Relaxed point defects in GaInAs2 (P-4m2)

Each is one defect in a periodic cell, named by the atoms that it adds and removes. Nearby atoms may have rearranged, and its site needn't be the most stable one. Unless it was free, the lattice is the bulk crystal's, which may come from another functional.

One As vacancy (As23Ga12In12, charge +3), relaxed in r2SCAN+rVV10:
47
Lattice="-4.1353 -8.2706 -5.8981 4.1353 -8.2706 5.8981 -8.2706 4.1353 5.8981" pbc="T T T"
In -6.518 -6.201 -2.688
As -2.092 -12.413 -1.366
As -6.182 -8.332 -1.334
As -2.084 -8.348 -1.312
As -6.195 -4.074 -1.316
As -2.098 -4.073 -1.319
Ga -4.149 -12.343 0.01
Ga -8.285 -4.174 0.037
Ga -4.14 -8.26 0.053
Ga -4.146 -4.169 0.057
As -8.252 -6.238 1.335
As -8.338 -2.063 1.308
As -4.152 -10.324 1.382
As -0.002 -10.257 1.422
As -4.115 -6.215 1.379
As 0.007 -6.194 1.373
As -4.179 -2.091 1.359
As -0.019 -2.137 1.409
In -6.254 -10.332 2.916
In -10.301 -6.207 2.906
In -6.193 -6.19 2.936
In -6.247 -2.076 2.946
In -2.133 -2.095 2.945
In -2.109 -10.309 2.962
In -2.05 -6.2 2.967
In -10.042 -2.077 3.222
As -6.162 -12.411 4.498
As -6.182 -8.284 4.535
As -2.066 -8.262 4.548
As 2.055 -8.261 4.523
As -6.211 -4.139 4.529
As -2.055 -4.137 4.538
As -6.213 0.003 4.511
Ga -8.271 -7.803 5.61
Ga -8.253 3.661 5.585
Ga -0.008 -8.338 5.894
Ga -4.119 -8.226 5.907
Ga -8.239 -4.091 5.916
Ga -4.132 -4.126 5.855
Ga -8.25 -0.032 5.899
Ga -4.162 -0.025 5.879
As -4.096 -6.174 7.223
As 0.083 -6.209 7.162
As -4.139 -2.079 7.211
In -6.138 -6.205 8.808
In -2.01 -6.232 8.783
In -6.161 -2.063 8.81

One As vacancy (As23Ga12In12, charge -3), relaxed in r2SCAN+rVV10:
47
Lattice="-4.1353 -8.2706 -5.8981 4.1353 -8.2706 5.8981 -8.2706 4.1353 5.8981" pbc="T T T"
In -2.685 -6.472 -3.244
In -5.57 -5.896 -3.226
In -2.163 -10.368 -2.981
As -6.162 -8.065 -1.493
As -2.1 -4.32 -1.484
As -2.11 -12.416 -1.403
As -2.069 -8.288 -1.377
As -6.189 -4.08 -1.354
Ga -8.219 -8.256 -0.059
Ga -0.055 -4.135 -0.059
Ga -4.148 -8.294 -0.045
Ga -0.03 -8.34 0.02
Ga -8.258 -4.107 -0.025
Ga -4.11 -4.111 -0.024
Ga -0.281 -12.818 0.301
As -0.045 -2.011 1.245
As -8.3 -6.206 1.349
As -0.018 -6.221 1.332
As 0.065 -10.41 1.363
As -4.097 -10.334 1.356
As -4.178 -6.216 1.359
As -8.487 -2.086 1.413
As -4.172 -2.05 1.374
In -2.093 -6.163 2.945
In -6.313 -2.113 2.923
In -2.046 -1.964 2.944
In -6.149 -10.346 2.981
In -1.991 -10.257 2.973
In 2.108 -10.343 3.045
In -6.255 -6.309 3.006
In 2.035 -6.248 2.957
As -6.155 -12.466 4.491
As -6.219 -4.175 4.548
As -2.09 -4.073 4.533
As -6.201 -0.033 4.519
As -2.082 -8.204 4.598
As 2.215 -8.244 4.646
As -6.351 -8.354 4.679
Ga -4.206 -8.298 5.924
Ga 0.074 -8.234 5.893
Ga -0.001 -4.161 5.883
Ga -4.138 -4.132 5.916
Ga -8.009 -11.997 6.161
As -4.082 -6.209 7.281
As 0.246 -6.193 7.286
As -4.114 -2.049 7.259
In -1.909 -6.243 8.795

One As vacancy (As23Ga12In12, charge +1), relaxed in r2SCAN+rVV10:
47
Lattice="-4.1353 -8.2706 -5.8981 4.1353 -8.2706 5.8981 -8.2706 4.1353 5.8981" pbc="T T T"
In -5.64 -6.187 -3.059
In -2.617 -6.213 -3.078
In -2.074 -10.302 -2.951
As -2.086 -12.402 -1.351
As -6.17 -8.205 -1.393
As -2.119 -8.229 -1.384
As -6.189 -4.182 -1.362
As -2.116 -4.194 -1.396
Ga -4.147 -8.305 0.022
Ga -0.031 -8.204 -0.034
Ga -0.035 -4.21 -0.039
Ga -8.26 -4.139 0.023
Ga -4.148 -4.104 0.018
Ga -4.115 -12.41 0.084
As -8.295 -6.213 1.347
As -4.103 -10.335 1.415
As 0.015 -10.23 1.427
As -4.129 -6.208 1.355
As -0.008 -6.206 1.4
As -0.071 -2.18 1.42
As -8.537 -2.091 1.403
As -4.227 -2.074 1.41
In -6.227 -10.333 2.928
In -6.208 -6.181 2.924
In -6.372 -2.08 2.943
In -2.058 -10.337 3.044
In -2.096 -6.209 2.987
In -2.164 -2.057 3.022
As -6.167 -12.417 4.513
As -6.176 -8.272 4.547
As 2.06 -8.275 4.538
As -6.22 -4.138 4.546
As -6.224 -0.007 4.524
As -2.049 -8.259 4.613
As -2.034 -4.145 4.583
Ga -8.255 3.67 5.639
Ga -8.264 -7.846 5.674
Ga -4.128 0.032 5.841
Ga -4.128 -4.137 5.89
Ga -4.127 -8.293 5.964
Ga 0.024 -8.271 5.98
As -4.114 -2.043 7.2
As -4.036 -6.193 7.26
As 0.299 -6.202 7.315
In -6.111 -6.248 8.844
In -1.891 -6.237 8.809
In -6.147 -2.06 8.817

One As vacancy (As23Ga12In12, charge -1), relaxed in r2SCAN+rVV10:
47
Lattice="-4.1353 -8.2706 -5.8981 4.1353 -8.2706 5.8981 -8.2706 4.1353 5.8981" pbc="T T T"
In -2.155 -10.309 -2.989
In -5.653 -6.185 -2.886
In -2.682 -6.182 -2.944
As -2.055 -12.421 -1.427
As -2.092 -8.266 -1.371
As -2.115 -4.119 -1.352
As -6.195 -8.259 -1.328
As -6.223 -4.13 -1.293
Ga -4.047 -12.456 0.015
Ga -0.019 -8.372 -0.025
Ga -4.123 -8.318 0.027
Ga -8.338 -4.089 0.021
Ga -0.039 -4.038 -0.023
Ga -4.157 -4.073 0.06
As 0.049 -10.572 1.271
As -8.323 -6.192 1.348
As -0.048 -6.207 1.288
As -0.067 -1.836 1.274
As -4.029 -10.377 1.365
As -4.141 -6.21 1.362
As -8.599 -2.06 1.449
As -4.227 -2.041 1.454
In -6.115 -10.356 2.899
In -6.239 -6.205 2.927
In 2.001 -6.218 2.886
In -1.943 -10.37 2.977
In -2.072 -6.228 2.965
In -6.406 -2.073 2.962
In -2.064 -2.048 2.972
As -6.21 -12.405 4.498
As -6.159 -8.298 4.501
As 2.037 -8.269 4.493
As -6.205 -4.153 4.548
As -6.225 0.011 4.54
As -2.033 -8.292 4.586
As -2.007 -4.147 4.551
Ga -8.291 -11.908 5.81
Ga -8.25 -8.735 5.796
Ga -4.139 -8.316 5.919
Ga -4.091 -4.133 5.889
Ga -4.149 0 5.903
Ga 0.047 -8.256 5.951
As -4.025 -6.211 7.243
As 0.329 -6.207 7.336
As -4.116 -2.072 7.258
In -6.151 -6.224 8.804
In -1.888 -6.215 8.813

One As vacancy (As23Ga12In12, charge +2, atomic moments summing to 0.5 μB), loosely relaxed in r2SCAN+rVV10:
47
Lattice="-4.1353 -8.2706 -5.8981 4.1353 -8.2706 5.8981 -8.2706 4.1353 5.8981" pbc="T T T"
In -5.913 -6.191 -2.913
In -2.349 -6.216 -2.93
As -2.089 -12.412 -1.365
As -6.158 -8.277 -1.356
As -2.113 -8.3 -1.361
As -2.124 -4.128 -1.359
As -6.18 -4.119 -1.328
Ga -4.135 -8.304 0.048
Ga -8.281 -4.163 0.022
Ga -4.124 -12.386 0.056
Ga -4.15 -4.119 0.057
As -8.276 -6.225 1.341
As -4.114 -10.34 1.416
As 0.005 -10.233 1.414
As -4.118 -6.216 1.365
As -0.006 -6.206 1.38
As -0.067 -2.171 1.402
As -8.471 -2.085 1.364
As -4.217 -2.068 1.402
In -6.237 -10.328 2.927
In -10.34 -6.2 2.912
In -6.199 -6.187 2.924
In -2.066 -10.312 3.018
In -2.076 -6.206 2.981
In -6.346 -2.076 2.952
In -2.156 -2.086 2.997
As -6.172 -12.412 4.505
As -6.179 -8.272 4.54
As 2.052 -8.262 4.53
As -6.208 -4.14 4.531
As -6.219 -0.002 4.517
As -2.059 -8.254 4.596
As -2.039 -4.149 4.573
Ga -8.27 -7.816 5.634
Ga -8.26 3.67 5.616
Ga -4.138 0.018 5.846
Ga -4.13 -8.268 5.946
Ga -8.269 -4.07 5.87
Ga -4.128 -4.138 5.882
Ga -8.283 -0.069 5.865
Ga 0.007 -8.286 5.951
As -4.115 -2.054 7.196
As -4.051 -6.189 7.252
As 0.229 -6.201 7.265
In -6.123 -6.215 8.827
In -1.922 -6.232 8.804
In -6.147 -2.06 8.801

One As vacancy (As23Ga12In12, charge -2, atomic moments summing to 0.6 μB), loosely relaxed in r2SCAN+rVV10:
47
Lattice="-4.1353 -8.2706 -5.8981 4.1353 -8.2706 5.8981 -8.2706 4.1353 5.8981" pbc="T T T"
In -2.695 -6.293 -3.092
In -2.164 -10.344 -2.989
In -5.626 -6.085 -3.023
As -2.061 -12.418 -1.407
As -2.091 -8.273 -1.388
As -6.188 -8.185 -1.398
As -2.105 -4.21 -1.421
As -6.202 -4.105 -1.325
Ga -4.077 -12.443 -0.009
Ga -8.262 -8.265 -0.017
Ga -4.136 -8.311 -0.005
Ga -0.026 -8.342 -0.012
Ga -8.308 -4.097 -0.017
Ga -4.129 -4.092 0.017
Ga -0.046 -4.09 -0.036
Ga -0.098 -12.892 0.124
As 0.056 -10.473 1.306
As -8.316 -6.192 1.343
As -0.033 -6.214 1.314
As -0.063 -1.938 1.263
As -4.059 -10.361 1.36
As -4.157 -6.214 1.356
As -8.557 -2.072 1.419
As -4.207 -2.05 1.418
In -6.128 -10.344 2.94
In 2.017 -6.231 2.927
In -6.372 -2.086 2.941
In -1.958 -10.313 2.969
In -6.248 -6.251 2.957
In -2.083 -6.203 2.956
In -2.059 -2.025 2.96
As -6.197 -12.431 4.495
As -6.212 -4.159 4.541
As -2.045 -4.12 4.547
As -6.215 -0.005 4.526
As -6.254 -8.313 4.58
As -2.048 -8.253 4.596
As 2.138 -8.256 4.574
Ga -4.173 -8.303 5.908
Ga 0.072 -8.253 5.92
Ga -4.115 -4.134 5.901
Ga -8.162 -11.912 6.02
As -4.05 -6.211 7.258
As 0.301 -6.201 7.304
As -4.115 -2.064 7.261
In -1.891 -6.219 8.802
In -6.161 -6.201 8.863

One As vacancy (As23Ga12In12, charge -4, atomic moments summing to 0.6 μB), relaxed in r2SCAN+rVV10:
47
Lattice="-4.1353 -8.2706 -5.8981 4.1353 -8.2706 5.8981 -8.2706 4.1353 5.8981" pbc="T T T"
In -2.654 -6.334 -3.337
In -5.604 -6.049 -3.322
In -2.143 -10.358 -2.931
As -6.187 -8.11 -1.466
As -2.073 -4.294 -1.47
As -2.064 -8.206 -1.42
As -6.193 -4.174 -1.403
As -2.044 -12.416 -1.34
Ga -4.135 -8.293 -0.068
Ga -4.113 -4.112 -0.059
Ga -8.223 -8.268 -0.027
Ga -0.049 -8.321 0.012
Ga -8.251 -4.099 -0.041
Ga -0.052 -4.111 -0.027
Ga 0.127 -16.06 0.363
Ga -0.134 -12.871 0.378
As 0.04 -10.406 1.329
As -4.108 -10.342 1.339
As -4.163 -6.209 1.335
As 0 -6.209 1.342
As -0.013 -2 1.277
As -8.296 -6.196 1.358
As -8.409 -2.076 1.403
As -4.148 -2.056 1.356
In -2.087 -6.181 2.933
In -6.268 -2.091 2.924
In -2.032 -1.992 2.943
In -6.146 -10.359 2.989
In -2.004 -10.324 2.96
In 2.052 -10.337 3.029
In -6.227 -6.289 2.983
In 2.034 -6.229 2.993
As -6.22 -4.162 4.546
As -2.092 -4.099 4.534
As -6.2 -0.018 4.537
As -6.219 -12.435 4.56
As -6.311 -8.328 4.638
As 2.176 -8.255 4.635
As -2.08 -8.241 4.562
Ga -4.18 -8.302 5.903
Ga 0.045 -8.229 5.883
Ga 0.012 -4.174 5.875
Ga -4.145 -4.146 5.927
As -4.115 -6.22 7.287
As 0.154 -6.199 7.291
As -4.123 -2.068 7.282
In -1.965 -6.198 8.835

One Ga vacancy (As24Ga11In12, charge -3), relaxed in r2SCAN+rVV10:
47
Lattice="-4.1353 -8.2706 -5.8981 4.1353 -8.2706 5.8981 -8.2706 4.1353 5.8981" pbc="T T T"
In -2.182 -10.394 -3.028
In -6.093 -6.172 -3.034
In -2.187 -6.153 -3.029
As -2.051 -12.409 -1.363
As -6.203 -8.27 -1.407
As -2.078 -8.272 -1.441
As -6.187 -4.142 -1.361
As -2.035 -4.141 -1.364
Ga -8.318 -4.126 -0.092
Ga -4.128 -8.27 -0.045
Ga -0.04 -8.279 -0.027
Ga -4.108 -4.114 -0.019
Ga -0.014 -12.45 0.1
Ga -0.004 -4.101 0.105
As -0.002 -14.622 1.176
As -0.009 -1.936 1.192
As -4.141 -10.333 1.337
As -8.282 -6.19 1.344
As -4.132 -6.202 1.34
As 0.011 -6.234 1.35
As 0.015 -10.316 1.354
As -8.283 -2.075 1.362
As -4.123 -2.058 1.359
In -2.063 -10.338 2.942
In -6.213 -6.218 2.942
In -1.959 -2.107 2.885
In -6.201 -2.046 2.944
In -6.166 -10.435 3.021
In 2.039 -10.232 3.045
In 2.041 -6.31 3.033
In -2.058 -6.208 2.952
As -6.234 -8.275 4.544
As -6.208 -4.135 4.536
As -6.217 0.012 4.549
As -2.107 -8.273 4.552
As -2.083 -4.136 4.557
As -6.355 -12.398 4.697
As 2.232 -8.268 4.715
Ga 0.05 -8.279 5.805
Ga -4.17 -8.261 5.924
Ga 0.021 -4.166 5.903
Ga -4.148 -4.144 5.946
Ga -4.13 -0.005 5.895
As -4.14 -6.206 7.317
As 0.002 -6.236 7.254
As -4.133 -2.065 7.297
In -2.02 -6.096 8.92

One Ga vacancy (As24Ga11In12, charge -2, atomic moments summing to 0.6 μB), loosely relaxed in r2SCAN+rVV10:
47
Lattice="-4.1353 -8.2706 -5.8981 4.1353 -8.2706 5.8981 -8.2706 4.1353 5.8981" pbc="T T T"
In -2.137 -10.363 -3.039
In -6.122 -6.188 -3.025
In -2.165 -6.179 -3.039
As -2.065 -12.411 -1.377
As -6.209 -8.271 -1.398
As -2.083 -8.273 -1.413
As -6.205 -4.148 -1.378
As -2.07 -4.135 -1.385
Ga -8.348 -4.133 -0.104
Ga 0.002 -12.434 0.043
Ga -4.145 -8.283 -0.025
Ga -0.027 -8.273 -0.036
Ga -4.133 -4.124 -0.014
Ga 0.002 -4.12 0.012
As -0.014 -14.615 1.177
As -0.013 -1.97 1.207
As -8.264 -6.192 1.339
As -4.135 -6.208 1.34
As -4.133 -2.063 1.348
As -4.152 -10.346 1.357
As 0.018 -10.313 1.366
As 0.017 -6.218 1.365
As -8.276 -2.085 1.352
In -2.07 -10.335 2.945
In -6.208 -6.217 2.942
In -2.068 -6.21 2.95
In -6.203 -2.056 2.934
In -2.002 -2.083 2.891
In -6.184 -10.456 3.036
In 2.056 -10.202 3.042
In 2.068 -6.328 3.024
As -6.204 -8.278 4.543
As -6.201 -4.133 4.535
As -2.068 -4.132 4.538
As -6.199 0.012 4.528
As -2.08 -8.269 4.55
As -6.442 -12.406 4.769
As 2.307 -8.261 4.798
Ga 0.067 -8.271 5.823
Ga -4.147 -8.261 5.937
Ga 0.015 -4.159 5.907
Ga -4.137 -4.137 5.929
Ga -4.133 -0.007 5.899
As -4.132 -6.188 7.307
As -0.012 -6.22 7.261
As -4.123 -2.071 7.294
In -2.035 -6.07 8.927

One In vacancy (As24Ga12In11, charge -3), loosely relaxed in r2SCAN+rVV10:
47
Lattice="-4.1353 -8.2706 -5.8981 4.1353 -8.2706 5.8981 -8.2706 4.1353 5.8981" pbc="T T T"
Ga -4.132 -8.154 -5.789
In -6.045 -6.188 -3.015
In -2.088 -10.23 -2.857
As -2.092 -7.969 -1.554
As -2.086 -4.44 -1.558
As -6.195 -8.243 -1.354
As -2.048 -12.401 -1.346
As -6.197 -4.146 -1.341
Ga -4.031 -8.268 -0.067
Ga -0.127 -8.29 -0.08
Ga -4.032 -4.116 -0.077
Ga -0.131 -4.117 -0.078
Ga -4.125 -12.414 0.004
Ga 0.008 -12.52 0.105
Ga -8.263 -4.034 0.067
As -4.118 -10.329 1.347
As 0.034 -10.339 1.342
As -4.149 -6.195 1.335
As -0.014 -6.206 1.324
As 0.001 -2.066 1.349
As -8.309 -6.186 1.361
As -4.169 -2.068 1.352
As -8.602 -2.061 1.513
As 0.365 -14.471 1.583
In -6.352 -2.064 2.845
In -2.029 -10.363 2.95
In -6.217 -6.199 2.942
In -2.08 -6.21 2.934
In 2.04 -6.204 2.942
In -2.081 -2.037 2.942
In 2.079 -10.45 3.036
In -6.191 -10.33 2.962
As -2.079 -8.276 4.548
As -6.235 -4.109 4.521
As -2.077 -4.132 4.536
As -6.232 -0.023 4.528
As -6.206 -12.4 4.558
As -6.207 -8.259 4.553
As 2.093 -8.278 4.551
Ga 0.01 -8.266 5.895
Ga -4.165 -4.145 5.891
Ga -4.151 0.023 5.882
Ga -4.137 -8.367 5.967
As -4.14 -6.214 7.254
As 0.04 -6.202 7.277
As -4.136 -2.061 7.251
In -2.06 -6.198 8.861

One In vacancy (As24Ga12In11, charge -2, atomic moments summing to 0.6 μB), loosely relaxed in r2SCAN+rVV10:
47
Lattice="-4.1353 -8.2706 -5.8981 4.1353 -8.2706 5.8981 -8.2706 4.1353 5.8981" pbc="T T T"
In -6.052 -6.191 -3.035
In -2.089 -10.204 -2.938
As -2.078 -4.438 -1.46
As -2.056 -12.361 -1.362
As -6.21 -8.237 -1.365
As -2.078 -7.996 -1.44
As -6.208 -4.152 -1.361
Ga -0.045 -8.253 -0.036
Ga -4.099 -8.237 -0.026
Ga -4.091 -4.143 -0.047
Ga -0.061 -4.145 -0.043
Ga -8.263 -4.02 0.049
Ga 0.003 -16.434 0.071
Ga 0.007 -12.503 0.061
As -4.107 -10.327 1.338
As 0.022 -10.346 1.334
As -8.295 -6.172 1.34
As -4.164 -2.074 1.343
As -0.028 -2.055 1.339
As -4.165 -6.19 1.374
As -0.001 -6.199 1.371
As 0.335 -14.463 1.53
As -8.615 -2.073 1.515
In -6.356 -2.067 2.824
In 2.086 -10.473 2.979
In -2.031 -10.355 2.952
In -6.182 -10.328 2.952
In -6.24 -6.197 2.961
In -2.085 -6.214 2.956
In 2.068 -6.201 2.952
In -2.094 -2.046 2.953
As -6.2 -12.397 4.545
As -6.2 -8.263 4.548
As 2.083 -8.306 4.538
As -6.217 -4.098 4.518
As -2.08 -4.133 4.542
As -6.219 -0.029 4.513
As -2.081 -8.285 4.553
Ga 0.006 -8.272 5.892
Ga -4.161 -4.145 5.899
Ga 0.007 -4.138 5.893
Ga -4.156 0.017 5.885
Ga -4.141 -8.38 5.963
As -4.123 -6.23 7.246
As 0.044 -6.202 7.262
As -4.128 -2.061 7.251
In -2.049 -6.196 8.858

One interstitial As atom (As25Ga12In12, charge +1), relaxed in r2SCAN+rVV10:
49
Lattice="-4.1353 -8.2706 -5.8981 4.1353 -8.2706 5.8981 -8.2706 4.1353 5.8981" pbc="T T T"
In -2.115 -6.232 -2.928
In -6.357 -5.99 -2.775
As -6.176 -8.192 -1.371
As -2.121 -12.392 -1.267
As -2.087 -8.292 -1.34
As -2.033 -4.154 -1.347
As -6.163 -3.958 -1.244
Ga -0.064 -12.234 0.009
Ga -8.23 -8.278 -0.016
Ga -4.146 -8.273 0.026
Ga 0.002 -8.335 0.005
Ga -4.072 -4.122 0.026
Ga -8.161 -4.11 0.112
As -1.231 0.415 0.733
As -4.11 -6.192 1.343
As -4.134 -2.035 1.32
As -4.196 -10.329 1.391
As -0.019 -6.345 1.381
As -8.217 -6.222 1.367
As -8.317 -2.041 1.406
As -0.146 -14.116 1.509
As 0.002 -10.281 1.454
As 0.161 -2.604 1.476
In -2.013 -1.918 2.834
In -6.183 -2.112 2.925
In -6.268 -10.314 3.003
In 2.113 -10.315 3.03
In -2.126 -10.246 2.963
In -10.211 -6.25 3.036
In -6.152 -6.213 2.953
In -2.086 -6.112 2.97
As -5.932 -12.486 4.446
As -2.274 -8.184 4.534
As 1.784 -8.118 4.462
As -6.217 -4.154 4.539
As -2.112 -4.01 4.492
As -6.153 -0.057 4.509
As -6.292 -8.25 4.577
Ga -8.207 -0.304 5.816
Ga -0.239 -8.254 5.853
Ga -4.15 -4.118 5.878
Ga -0.109 -4.106 5.916
Ga -7.631 3.36 5.922
Ga -4.264 -8.25 5.951
As -0.007 -6.195 7.218
As -4.139 -2.059 7.247
As -4.164 -6.163 7.266
In -2.05 -6.3 8.772
In -6.208 -1.914 8.797

One interstitial As atom (As25Ga12In12, charge -1), loosely relaxed in r2SCAN+rVV10:
49
Lattice="-4.1353 -8.2706 -5.8981 4.1353 -8.2706 5.8981 -8.2706 4.1353 5.8981" pbc="T T T"
As -4.128 -7.505 -3.995
In -2.117 -10.249 -2.951
In -6.28 -6.187 -2.955
As -2.099 -12.373 -1.438
As -6.257 -8.254 -1.299
As -2.007 -8.249 -1.282
As -2.015 -4.165 -1.306
As -6.275 -4.129 -1.289
Ga -4.128 -8.265 -0.012
Ga -8.316 -4.107 0.035
Ga -4.131 -4.133 -0.026
As -4.109 -10.348 1.331
As 0.02 -10.189 1.283
As -4.13 -6.193 1.335
As 0.012 -2.207 1.302
As -4.121 -2.067 1.329
As -8.301 -2.024 1.332
As -8.318 -6.185 1.365
As 0.03 -6.191 1.394
As -0.032 -13.169 1.92
In -6.188 -10.354 2.897
In -2.018 -10.403 2.914
In -6.212 -6.168 2.899
In -2.073 -6.192 2.941
In -6.197 -2.051 2.903
In -2.032 -1.999 2.919
In -10.302 -2.08 2.95
As 2.037 -8.352 4.449
As -6.186 -8.258 4.45
As -6.175 -12.442 4.454
As -2.076 -8.294 4.484
As -6.199 -4.107 4.506
As -2.063 -4.105 4.507
As -6.194 -0.01 4.524
Ga -8.287 -8.068 5.697
Ga -4.138 -8.251 5.846
Ga -0.002 -8.311 5.834
Ga -4.13 -4.129 5.861
Ga 0.006 -4.131 5.865
Ga -8.228 -4.027 5.919
Ga -8.241 -0.084 5.907
Ga -4.16 -0.011 5.937
As -4.135 -6.205 7.213
As 0.021 -6.234 7.162
As -4.151 -2.088 7.253
In -6.227 -6.316 8.795
In -2.036 -6.246 8.777
In -6.181 -2.092 8.867
Ga -4.142 -4.345 11.579

One interstitial As atom (As25Ga12In12, charge -3), loosely relaxed in r2SCAN+rVV10:
49
Lattice="-4.1353 -8.2706 -5.8981 4.1353 -8.2706 5.8981 -8.2706 4.1353 5.8981" pbc="T T T"
Ga -4.179 -8.244 -5.71
As -4.132 -8.261 -3.271
In -2.301 -6.313 -3.196
In -2.36 -10.264 -3.147
In -6.009 -6.26 -3.04
As -2.084 -4.35 -1.495
As -2.11 -12.209 -1.426
As -6.165 -4.187 -1.396
As -6.382 -8.267 -1.19
As -1.83 -8.283 -1.243
Ga -4.066 -8.273 -0.114
Ga -4.075 -4.142 -0.064
Ga -4.096 -12.415 0.042
Ga -8.238 -4.16 -0.021
Ga -8.337 -8.288 0.178
Ga 0.102 -8.265 0.168
As -0.084 -14.009 0.912
As -0.104 -2.508 0.917
As -4.084 -6.191 1.296
As -4.077 -2.105 1.337
As -4.118 -10.325 1.371
As -8.356 -6.156 1.429
As -8.284 -2.098 1.35
As 0.132 -10.265 1.476
As 0.104 -6.279 1.498
In -2.028 -10.361 2.942
In -6.157 -6.108 2.869
In -6.151 -2.136 2.901
In -1.901 -1.989 2.874
In -6.17 -10.341 3.018
In -2.057 -6.159 2.957
In 2.118 -6.166 3.153
As -2.067 -8.264 4.537
As -6.124 -8.15 4.455
As -2.014 -4.073 4.546
As -6.151 -0.12 4.523
As -6.239 -12.413 4.627
As 2.075 -8.293 4.644
As -6.147 -4.133 4.593
Ga -8.242 -7.855 5.691
Ga -8.284 -0.415 5.722
Ga -4.121 -8.274 5.916
Ga -0.022 -8.282 5.932
Ga -4.073 -4.119 5.925
As -4.071 -6.204 7.293
As 0.039 -6.219 7.311
As -4.156 -2.111 7.387
In -2.026 -6.232 8.944
In -6.087 -6.26 8.98

One interstitial As atom (As25Ga12In12, charge +2, atomic moments summing to 0.6 μB), relaxed in r2SCAN+rVV10:
49
Lattice="-4.1353 -8.2706 -5.8981 4.1353 -8.2706 5.8981 -8.2706 4.1353 5.8981" pbc="T T T"
In -2.062 -6.245 -2.911
In -6.33 -6.012 -2.782
As -6.189 -8.193 -1.352
As -2.133 -12.387 -1.294
As -2.082 -8.29 -1.322
As -2.049 -4.162 -1.343
As -6.15 -3.959 -1.269
Ga -0.071 -12.248 -0.013
Ga -8.249 -8.27 -0.005
Ga -4.15 -8.258 0.023
Ga -4.081 -4.126 0.035
Ga -8.155 -4.112 0.096
As -1.338 0.382 0.812
As -4.121 -6.19 1.349
As -4.132 -2.034 1.327
As -4.174 -10.315 1.379
As 0.008 -10.293 1.436
As -0.008 -6.313 1.388
As -8.227 -6.213 1.362
As -8.293 -2.039 1.39
As -0.085 -14.188 1.471
As 0.106 -2.501 1.456
In -2.109 -10.24 2.95
In -6.182 -2.126 2.936
In -2.072 -1.968 2.93
In 2.111 -10.353 3.01
In -6.251 -10.282 2.957
In -10.223 -6.216 3.021
In -6.166 -6.223 2.954
In -2.088 -6.124 2.959
As -5.925 -12.456 4.416
As -2.26 -8.189 4.53
As 1.807 -8.159 4.468
As -6.214 -4.165 4.544
As -2.109 -4.057 4.526
As -6.162 -0.06 4.519
As -6.281 -8.262 4.579
Ga -8.224 -0.269 5.815
Ga -0.243 -8.252 5.863
Ga -8.259 -4.184 5.909
Ga -4.158 -4.118 5.888
Ga -0.092 -4.094 5.922
Ga -7.63 3.438 5.871
Ga -4.252 -8.24 5.95
As -0.002 -6.184 7.223
As -4.14 -2.057 7.242
As -4.155 -6.161 7.267
In -2.054 -6.315 8.783
In -6.189 -1.939 8.811

One interstitial As atom (As25Ga12In12, charge -2, atomic moments summing to 0.6 μB), loosely relaxed in r2SCAN+rVV10:
49
Lattice="-4.1353 -8.2706 -5.8981 4.1353 -8.2706 5.8981 -8.2706 4.1353 5.8981" pbc="T T T"
Ga -4.136 -8.258 -5.811
As -4.106 -8.263 -3.413
In -2.24 -6.291 -3.174
In -2.262 -10.273 -3.105
In -6.059 -6.245 -3.057
As -2.093 -12.234 -1.383
As -2.07 -4.327 -1.449
As -6.173 -4.184 -1.397
As -6.327 -8.271 -1.254
As -1.88 -8.275 -1.267
Ga -4.079 -8.272 -0.075
Ga -4.093 -4.147 -0.055
Ga -4.12 -12.406 0.032
Ga -8.235 -4.158 -0.021
Ga -8.304 -8.286 0.133
Ga 0.08 -8.276 0.144
As -0.075 -14.051 0.951
As -0.052 -2.48 0.978
As -4.096 -6.193 1.312
As -8.266 -2.096 1.344
As -4.097 -2.101 1.334
As -4.125 -10.323 1.37
As -8.316 -6.168 1.403
As 0.111 -10.235 1.509
As 0.095 -6.312 1.51
In -1.934 -2.022 2.849
In -6.16 -6.127 2.895
In -6.159 -2.118 2.924
In -6.182 -10.322 3.003
In -2.053 -10.349 2.96
In -2.067 -6.174 2.967
In 2.137 -6.165 3.138
As -6.16 -8.168 4.491
As -2.036 -4.081 4.538
As -6.171 -0.098 4.546
As -6.209 -12.408 4.586
As -2.079 -8.264 4.551
As 2.081 -8.291 4.634
As -6.161 -4.132 4.588
Ga -8.25 -7.843 5.774
Ga -8.285 -0.422 5.787
Ga -4.135 -8.269 5.92
Ga -0.022 -8.281 5.927
Ga -4.089 -4.123 5.924
As -4.085 -6.201 7.289
As 0.015 -6.217 7.288
As -4.148 -2.099 7.356
In -2.038 -6.238 8.926
In -6.081 -6.256 8.983

One interstitial Ga atom (As24Ga13In12, charge +3), relaxed in r2SCAN+rVV10:
49
Lattice="-4.1353 -8.2706 -5.8981 4.1353 -8.2706 5.8981 -8.2706 4.1353 5.8981" pbc="T T T"
In -2.106 -10.357 -2.945
In -6.277 -6.26 -2.821
In -2.067 -6.224 -2.778
As -2.109 -12.426 -1.389
As -6.145 -4.142 -1.358
As -6.193 -8.345 -1.327
As -2.075 -8.341 -1.324
As -2.07 -4.114 -1.31
Ga -0.115 -12.327 0.005
Ga -4.137 -8.297 0.021
Ga -0.022 -8.282 0.035
Ga -8.16 -4.256 0.021
Ga -4.126 -4.174 0.048
Ga -0.012 -4.164 0.037
Ga -0.115 -0.125 0.002
As -0.018 -14.494 1.34
As -4.085 -10.362 1.353
As 0.008 -10.328 1.39
As -8.298 -6.276 1.391
As -4.093 -6.246 1.364
As -0.004 -6.224 1.356
As -8.223 -2.087 1.379
As -4.175 -2.093 1.361
As -0.038 -2.119 1.388
In -6.206 -10.372 2.814
In -6.18 -6.14 2.864
In 2.072 -10.369 2.966
In -2.055 -10.348 2.966
In -2.042 -6.212 2.97
In 2.041 -6.23 2.955
In -2.11 -2.116 2.96
In -6.091 -2.105 3.11
As -2.036 -8.284 4.531
As 2.02 -8.298 4.521
As -6.204 -12.455 4.56
As -6.211 -8.294 4.58
As -6.215 -4.218 4.602
As -2.072 -4.162 4.554
As -6.204 0.014 4.599
Ga -6.177 -10.38 5.928
Ga -0.006 -8.306 5.915
Ga -4.026 -8.194 5.919
Ga -4.11 -4.158 5.901
Ga -0.009 -4.128 5.884
Ga -4.114 -0.044 5.917
As 0.086 -6.211 7.215
As -4.188 -2.103 7.246
As -4.125 -6.183 7.296
In -1.991 -6.342 8.753
